Relaxed surfaces of Nb3Cu2 (I4/mmm)

Miller indices refer to the conventional cell with roughly a = 3.3 Å, c = 14.6 Å. A slab's termination, or an adsorbate's site, needn't be the most stable one. Unless it was free, the lattice is the bulk crystal's, which may come from another functional.

A (001) slab (4 Cu and 6 Nb atoms), relaxed in r2SCAN:
10
Lattice="3.2839 0 0 0 3.2839 0 0 0 28.0669" pbc="T T F"
Cu 0 0 7.482
Nb 1.642 1.642 8.866
Nb 0 0 10.402
Nb 1.642 1.642 11.964
Cu 0 0 13.43
Cu 1.642 1.642 14.637
Nb 0 0 16.103
Nb 1.642 1.642 17.665
Nb 0 0 19.201
Cu 1.642 1.642 20.585

A (001) slab with O added as an adsorbate (16 Cu, 24 Nb and 1 O atoms), relaxed in r2SCAN with the first 20 atoms held:
41
Lattice="6.5678 0 0 0 6.5678 0 0 0 28.0669" pbc="T T F"
Cu 0 0 6.232
Cu 3.284 0 6.232
Cu 0 3.284 6.232
Cu 3.284 3.284 6.232
Nb 1.642 1.642 7.616
Nb 4.926 1.642 7.616
Nb 1.642 4.926 7.616
Nb 4.926 4.926 7.616
Nb 0 0 9.152
Nb 3.284 0 9.152
Nb 0 3.284 9.152
Nb 3.284 3.284 9.152
Nb 1.642 1.642 10.714
Nb 4.926 1.642 10.714
Nb 1.642 4.926 10.714
Nb 4.926 4.926 10.714
Cu 0 0 12.18
Cu 3.284 0 12.18
Cu 0 3.284 12.18
Cu 3.284 3.284 12.18
Cu 1.624 1.642 13.386
Cu 4.943 1.642 13.386
Cu 1.627 4.926 13.404
Cu 4.941 4.926 13.404
Nb 3.284 0.018 14.819
Nb 3.284 3.266 14.819
Nb 0 0.011 14.875
Nb 0 3.273 14.875
Nb 1.627 1.642 16.42
Nb 4.941 1.642 16.42
Nb 1.636 4.926 16.416
Nb 4.932 4.926 16.416
Nb 3.284 0.022 17.873
Nb 3.284 3.262 17.873
Nb 0 3.43 18.186
Nb 0 6.422 18.186
Cu 1.698 1.642 19.292
Cu 4.87 1.642 19.292
Cu 2.03 4.926 19.496
Cu 4.537 4.926 19.496
O 0 4.926 19.566

A (001) slab (16 Cu and 24 Nb atoms), relaxed in r2SCAN with the first 20 atoms held:
40
Lattice="6.5678 0 0 0 6.5678 0 0 0 28.0669" pbc="T T F"
Cu 0 0 6.232
Cu 3.284 0 6.232
Cu 0 3.284 6.232
Cu 3.284 3.284 6.232
Nb 1.642 1.642 7.616
Nb 4.926 1.642 7.616
Nb 1.642 4.926 7.616
Nb 4.926 4.926 7.616
Nb 0 0 9.152
Nb 3.284 0 9.152
Nb 0 3.284 9.152
Nb 3.284 3.284 9.152
Nb 1.642 1.642 10.714
Nb 4.926 1.642 10.714
Nb 1.642 4.926 10.714
Nb 4.926 4.926 10.714
Cu 0 0 12.18
Cu 3.284 0 12.18
Cu 0 3.284 12.18
Cu 3.284 3.284 12.18
Cu 1.643 1.642 13.39
Cu 4.925 1.642 13.39
Cu 1.64 4.926 13.391
Cu 4.927 4.926 13.391
Nb 0 0 14.855
Nb 3.284 0.002 14.854
Nb 0 3.283 14.855
Nb 3.284 3.282 14.854
Nb 1.642 1.642 16.42
Nb 4.926 1.642 16.42
Nb 1.643 4.926 16.418
Nb 4.925 4.926 16.418
Nb 3.284 0.009 17.957
Nb 0 3.293 17.955
Nb 3.284 3.275 17.957
Nb 0 6.559 17.955
Cu 1.622 1.642 19.34
Cu 4.945 1.642 19.34
Cu 1.664 4.926 19.338
Cu 4.904 4.926 19.338
